Relaxed surfaces of La2MoO6 (I-42m)

Miller indices refer to the conventional cell with roughly a = 4.3 Å, c = 16.3 Å. A slab's termination, or an adsorbate's site, needn't be the most stable one. Unless it was free, the lattice is the bulk crystal's, which may come from another functional.

A (116) slab (12 La, 6 Mo and 36 O atoms), relaxed in r2SCAN with the first 20 atoms held:
54
Lattice="6.0649 0 0 0 12.1845 0 0 0 27.7437" pbc="T T F"
O 1.632 7.806 11.855
O 4.433 7.806 11.855
O 0 10.452 12.371
La 3.032 4.317 12.497
O 3.032 10.28 12.525
O 1.516 2.428 12.656
O 4.549 2.428 12.656
Mo 3.032 8.52 12.656
La 3.032 0.538 12.814
O 1.401 5.542 13.872
O 4.664 5.542 13.872
O 3.032 8.188 14.389
La 0 2.053 14.514
O 0 8.016 14.542
O 1.516 0.164 14.673
O 4.549 0.164 14.673
Mo 0 6.256 14.673
La 0 10.459 14.831
O 1.632 3.278 15.889
O 4.433 3.278 15.889
O 3.03 0.219 7.537
O 1.65 2.577 8.671
O 4.41 2.574 8.679
La 3.031 8.592 8.699
Mo 3.028 1.423 8.769
O 1.656 6.869 8.771
O 4.406 6.869 8.77
La 3.032 4.931 8.901
O 1.405 9.971 9.845
O 4.659 9.963 9.847
O 6.056 0.271 10.368
O 3.021 0.685 10.375
La 6.064 6.582 10.429
Mo 6.063 10.713 10.62
La 0 2.755 10.731
O 1.52 4.677 10.664
O 4.545 4.678 10.664
O 2.992 5.843 16.226
O 6.035 5.84 16.405
La 2.954 12.041 16.496
Mo 3.022 4.106 16.607
O 1.56 10.068 16.722
O 4.6 10.122 16.768
La 3.136 8.141 16.896
O 0.642 0.929 17.157
O 4.051 1.021 18.254
O 2.945 4.101 18.344
O 4.825 7.693 18.539
La 0.079 9.659 18.476
O 1.497 7.731 18.558
Mo 5.783 1.16 18.66
La 0.174 5.997 18.664
O 0.048 2.713 19.367
O 0.136 11.895 19.637

A (101) slab (6 La, 3 Mo and 18 O atoms), relaxed in r2SCAN with the first 9 atoms held:
27
Lattice="4.2885 0 0 -2.1443 8.3844 0 0 0 26.5871" pbc="T T F"
La 2.144 1.172 11.966
O -1.154 5.407 12.062
O 0 2.273 12.257
O 1.154 7.481 12.61
Mo 2.144 6.191 13.294
O 1.154 4.9 13.977
O 2.144 1.724 14.33
O -1.154 6.975 14.526
La 0 2.825 14.621
O 1.455 7.96 7.823
La 2.135 1.686 8.232
O -0.018 2.585 8.336
O -1.009 5.73 8.422
Mo 2.316 7.028 9.07
O -0.948 8.321 9.885
O 1.179 6.222 10.122
O 2.151 2.819 10.219
La -0.009 3.946 10.316
La 2.135 0.051 16.271
O 0.007 1.179 16.369
O 1.179 6.16 16.465
O -0.948 4.061 16.702
Mo 2.316 5.354 17.517
O -1.009 6.652 18.165
O 2.126 1.412 18.251
La -0.009 2.312 18.355
O 1.455 4.421 18.764

A (102) slab (12 La, 6 Mo and 36 O atoms), relaxed in r2SCAN with the first 24 atoms held:
54
Lattice="4.2885 0 0 0 18.3403 0 0 0 27.8713" pbc="T T F"
O 1.154 2.745 11.466
La 0 0.578 11.625
O 0.991 11.838 11.611
O 3.135 4.641 12.47
La 2.144 15.902 12.456
O 3.298 13.735 12.614
O 0 7.739 12.988
Mo 0 12.324 12.988
O 0 16.909 12.988
O 3.298 10.912 13.362
O 3.135 1.666 13.506
La 2.144 8.745 13.52
La 0 5.729 14.351
O 0.991 12.809 14.365
O 1.154 3.562 14.51
Mo 2.144 2.151 14.883
O 2.144 6.736 14.883
O 2.144 15.906 14.883
O 1.154 0.739 15.257
O 0.991 9.833 15.401
La 0 16.912 15.416
La 2.144 13.897 16.246
O 3.135 2.636 16.261
O 3.298 11.73 16.405
O 3.596 15.257 8.104
O 1.137 12.928 8.203
La 2.12 17.254 8.981
Mo 0.164 14.062 9.104
O 4.25 18.098 9.311
O 4.235 9.777 9.418
La 2.073 10.776 9.73
O 3.186 3.696 9.782
O 3.308 13.053 9.951
O 1.181 15.149 10.192
O 1.297 5.697 10.548
La 4.274 7.761 10.619
Mo 2.144 4.173 11.053
O 2.089 8.747 11.104
O 2.148 17.865 11.19
O 0.004 14.949 16.681
O 4.234 5.727 16.767
Mo 0 10.302 16.818
La 2.129 6.713 17.252
O 3.441 8.777 17.324
O 3.325 17.666 17.679
O 1.163 1.421 17.921
La 4.217 3.698 18.142
O 1.041 10.778 18.089
O 2.09 4.698 18.454
O 2.106 14.716 18.56
Mo 2.309 0.412 18.767
La 4.264 15.56 18.89
O 3.281 1.547 19.669
O 1.452 17.557 19.767
